Relaxed surfaces of NiGeCr2O6 (R3)

Miller indices refer to the conventional cell with roughly a = 5.0 Å, c = 13.6 Å. A slab's termination, or an adsorbate's site, needn't be the most stable one. Unless it was free, the lattice is the bulk crystal's, which may come from another functional.

A (0001) slab (8 Cr, 4 Ge, 4 Ni and 24 O atoms, net moment 1.8 μB), relaxed in r2SCAN+U with the first 20 atoms held:
40
Lattice="4.9721 0 0 -2.486 4.3059 0 0 0 31.7239" pbc="T T F"
Ge 0 2.871 11.628
O 0.715 1.406 12.515
O -1.625 2.984 12.515
O 0.911 4.222 12.515
Cr 2.486 1.435 13.423
Cr 0 0 13.826
O 1.696 0.213 14.779
O 3.94 1.363 14.779
O 1.822 2.73 14.779
Ni 0 2.871 15.608
Ge 2.486 1.435 16.116
O 0.861 1.549 17.003
O -1.575 2.786 17.003
O 0.715 4.277 17.003
Cr 0 0 17.911
Cr 0 2.871 18.314
O -0.664 1.295 19.267
O 1.696 3.084 19.267
O -1.033 4.233 19.267
Ni 2.486 1.435 20.096
Ge 0 0 7.382
O 3.316 0.056 8.047
O 0.877 1.406 8.047
O 3.265 2.844 8.047
Cr 0 2.871 8.962
Cr 2.486 1.435 9.265
O -0.804 1.643 10.293
O 1.465 2.788 10.293
O -0.661 4.181 10.293
Ni 0 0 11.117
Ge 0 0 20.601
O 3.333 0.093 21.489
O 0.9 1.373 21.489
O 3.225 2.84 21.489
Cr 0 2.871 22.51
Cr 2.486 1.435 22.788
O -0.899 1.564 23.668
O 1.581 2.745 23.668
O -0.682 4.303 23.668
Ni 0 0 24.142

A (01-12) slab (12 Cr, 6 Ge, 6 Ni and 36 O atoms), relaxed in r2SCAN+U with the first 20 atoms held:
60
Lattice="4.9721 0 0 0 10.6552 0 0 0 23.8333" pbc="T T F"
O 3.201 0.937 10.767
O 3.201 6.264 10.767
O 4.308 3.557 10.872
O 4.308 8.885 10.872
Cr 0 1.717 11.232
Ni 2.486 4.331 11.2
Cr 0 7.045 11.232
Ni 2.486 9.659 11.2
O 0.911 0.134 12.023
O 1.453 2.82 12.024
O 0.911 5.461 12.023
O 1.453 8.148 12.024
Cr 2.486 1.283 12.659
Ge 0 3.986 12.683
Cr 2.486 6.611 12.659
Ge 0 9.314 12.683
O 4.182 2.201 12.993
O 4.182 7.528 12.993
O 3.347 4.794 13.066
O 3.347 10.122 13.066
O 0.756 3.2 7.245
O 0.756 8.528 7.245
O 1.801 0.509 7.311
O 1.801 5.837 7.311
Ni 0.075 1.353 7.615
Ni 0.075 6.681 7.615
Cr 2.362 4.038 7.665
Cr 2.362 9.365 7.665
O 3.41 2.456 8.34
O 3.96 5.144 8.335
O 3.41 7.784 8.34
O 3.96 10.472 8.335
Ge 2.501 0.982 8.993
Cr 0.011 3.597 8.993
Ge 2.501 6.31 8.993
Cr 0.011 8.925 8.993
O 1.718 4.49 9.406
O 1.718 9.817 9.406
O 0.867 1.779 9.486
O 0.867 7.107 9.486
O 0.729 3.945 14.421
O 0.729 9.273 14.421
O 1.779 1.223 14.466
O 1.779 6.55 14.466
Ni 4.917 2.029 14.851
Cr 2.508 4.721 14.896
Ni 4.917 7.357 14.851
Cr 2.508 10.049 14.896
O 3.919 0.542 15.754
O 3.404 3.14 15.752
O 3.919 5.87 15.754
O 3.404 8.467 15.752
Ge 2.33 1.669 16.164
Ge 2.33 6.996 16.165
Cr 0.092 4.297 16.268
Cr 0.092 9.625 16.268
O 1.708 5.288 16.647
O 1.708 10.616 16.647
O 0.901 2.564 16.724
O 0.901 7.892 16.724

A (10-14) slab (16 Cr, 8 Ge, 8 Ni and 48 O atoms), relaxed in r2SCAN+U with the first 36 atoms held:
80
Lattice="4.9721 0 0 0 14.5746 0 0 0 24.9106" pbc="T T F"
O 4.182 2.049 10.5
O 4.182 9.336 10.5
O 0.861 5.759 10.577
O 0.861 13.046 10.577
Cr 0 0.25 10.816
Cr 0 7.538 10.816
Ni 0 3.858 10.862
Ni 0 11.145 10.862
Ge 2.486 5.301 11.346
Ge 2.486 12.589 11.346
Cr 2.486 1.629 11.382
Cr 2.486 8.917 11.382
O 3.201 7.001 11.549
O 3.201 14.289 11.549
O 1.822 3.458 11.602
O 1.822 10.745 11.602
O 3.94 4.535 12.444
O 3.94 11.823 12.444
O 0.911 0.888 12.467
O 0.911 8.176 12.467
O 3.347 1.864 13.229
O 1.696 5.441 13.152
O 3.347 9.151 13.229
O 1.696 12.728 13.152
Cr 2.486 3.643 13.468
Ni 2.486 7.25 13.514
Cr 2.486 10.93 13.468
Ni 2.486 14.537 13.514
Ge 0 1.407 13.998
Cr 0 5.022 14.034
Ge 0 8.694 13.998
Cr 0 12.309 14.034
O 0.715 3.106 14.201
O 0.715 10.394 14.201
O 4.308 6.85 14.253
O 4.308 14.137 14.253
O 4.02 5.002 7.219
O 4.02 12.289 7.219
O 3.305 2.283 7.868
O 1.691 5.98 7.883
O 3.305 9.57 7.868
O 1.691 13.267 7.883
Cr 2.603 4.278 8.067
Cr 2.603 11.565 8.067
Ni 2.518 0.372 8.22
Ni 2.518 7.659 8.22
Cr 0.056 5.506 8.648
Cr 0.056 12.793 8.648
Ge 4.797 2.006 8.776
O 0.749 3.556 8.839
Ge 4.797 9.294 8.776
O 0.749 10.844 8.839
O 4.369 0.121 8.881
O 4.369 7.409 8.881
O 1.465 1.134 9.784
O 3.39 4.759 9.825
O 1.465 8.421 9.784
O 3.39 12.046 9.825
O 1.474 0.649 15.12
O 3.455 4.242 15.107
O 1.474 7.936 15.12
O 3.455 11.529 15.107
O 4.194 1.582 15.832
O 4.194 8.869 15.832
O 0.795 5.239 15.942
O 0.795 12.526 15.942
Ni 0.156 3.273 16.157
Cr 4.968 7.085 16.196
Ni 0.156 10.561 16.157
Cr 4.968 14.372 16.196
Ge 2.458 4.843 16.462
Ge 2.458 12.131 16.462
Cr 2.384 1.114 16.759
Cr 2.385 8.401 16.759
O 3.216 6.362 16.948
O 3.216 13.649 16.948
O 1.973 3.201 17.074
O 1.973 10.489 17.074
O 0.943 0.489 17.646
O 0.943 7.777 17.646

A (11-26) slab (28 Cr, 14 Ge, 14 Ni and 84 O atoms), relaxed in r2SCAN+U with the first 60 atoms held:
140
Lattice="8.6119 0 0 -2.8706 13.3962 0 0 0 26.9767" pbc="T T F"
O 1.406 5.662 11.41
O 4.277 12.36 11.41
O 4.222 5.808 11.541
O 7.29 5.771 11.508
O -1.52 12.506 11.541
O 1.549 12.469 11.508
Cr 1.435 1.158 11.624
Ge 2.871 4.538 11.59
Cr 4.306 7.856 11.624
Ge 5.741 11.236 11.59
Cr 7.177 0.887 11.923
O 7.104 2.875 11.89
Cr 1.435 7.585 11.923
O 1.363 9.573 11.89
Ni 0 4.197 11.967
Ni 2.871 10.895 11.967
O 1.648 3.055 12.053
O 4.166 3.149 12.137
O -1.576 9.847 12.137
O 4.519 9.754 12.053
O 2.842 0.81 13.076
O 5.712 7.508 13.076
O 0.113 0.918 13.174
O 5.657 0.955 13.207
O 2.984 7.616 13.174
O -0.084 7.653 13.207
Cr 5.741 3.003 13.289
Ge 7.177 6.383 13.255
Cr 0 9.701 13.289
Ge 1.435 13.081 13.255
Cr 2.871 2.733 13.589
O 2.798 4.721 13.556
Ni 4.306 6.042 13.633
Cr 5.741 9.431 13.589
O 5.669 11.419 13.556
Ni -1.435 12.74 13.633
O 5.954 4.901 13.719
O 0.213 11.599 13.719
O -0.14 4.994 13.803
O 2.73 11.692 13.803
O 7.148 2.655 14.742
O 1.406 9.353 14.742
O 4.419 2.764 14.839
O -1.322 9.462 14.839
Ge 0 1.53 14.921
O 1.351 2.801 14.873
Ge 2.871 8.228 14.921
O 4.222 9.499 14.873
Cr 1.435 4.849 14.955
Cr 4.306 11.547 14.955
O 7.104 6.566 15.222
O 1.363 13.264 15.222
Ni 5.741 1.19 15.299
Cr 7.177 4.578 15.255
Ni 0 7.888 15.299
Cr 1.435 11.276 15.255
O 7.389 0.048 15.385
O 1.648 6.746 15.385
O 1.295 0.142 15.469
O 4.166 6.84 15.469
O 2.831 4.265 7.165
O 5.702 10.963 7.165
O 1.388 1.871 8.057
O 4.259 8.569 8.057
O 4.205 2.138 8.235
O -1.536 8.836 8.235
Cr 4.216 4.077 8.287
Cr -1.525 10.775 8.287
Ge 2.888 0.95 8.446
Cr 1.551 3.953 8.443
Ge 5.758 7.648 8.446
Cr 4.422 10.651 8.443
Ni 0.034 0.371 8.596
O 1.36 5.902 8.587
O 4.566 6.05 8.634
Ni 2.905 7.069 8.596
O 4.23 12.6 8.587
O -1.175 12.748 8.634
O 7 6.233 8.788
O 1.259 12.932 8.788
O 5.777 3.794 9.675
O -0.1 3.947 9.718
O 0.036 10.492 9.675
O 2.77 10.645 9.718
O 2.978 3.926 9.815
O 5.848 10.624 9.815
Cr 0.011 6.027 9.873
Cr 2.881 12.726 9.873
Ge 7.204 2.754 10.077
Ge 1.462 9.452 10.077
Cr 5.776 5.728 10.221
Cr 0.034 12.426 10.221
O 2.821 1.026 10.32
O 6.008 1.245 10.315
Ni 4.348 2.358 10.294
O 5.691 7.725 10.32
O 0.267 7.943 10.315
Ni -1.393 9.056 10.294
O -0.149 1.318 10.401
O 2.722 8.017 10.401
O 2.807 4.484 16.406
O 5.678 11.182 16.406
O 0.126 4.569 16.46
O 5.697 4.649 16.519
O -0.044 11.347 16.519
O 2.997 11.267 16.46
Ge 4.301 3.407 16.63
Ge -1.44 10.105 16.63
Cr 2.825 0.02 16.663
Cr 5.696 6.718 16.663
O -0.046 1.719 16.927
Ni 1.465 2.973 16.896
O 2.824 8.417 16.927
Ni 4.336 9.671 16.896
Cr 2.899 6.398 16.99
Cr 5.77 13.096 16.99
O 3.079 1.914 17.087
O 5.665 1.959 17.13
O 5.949 8.612 17.087
O -0.077 8.657 17.13
Ge -0.09 5.314 18.093
O 4.452 6.402 18.093
Ge 2.781 12.012 18.093
O -1.289 13.1 18.093
O 7.114 6.405 18.199
O 1.373 13.103 18.199
O 1.361 6.278 18.291
O 4.232 12.976 18.291
Cr 7.154 1.984 18.378
Cr 1.413 8.682 18.378
O 4.299 3.591 18.487
O -1.442 10.289 18.487
Cr 4.466 1.692 18.619
Ni 5.695 4.921 18.592
Cr -1.275 8.39 18.619
Ni -0.046 11.619 18.592
O 7.671 3.902 18.815
O 1.929 10.6 18.815
O 5.944 1.735 19.703
O 0.202 8.433 19.703
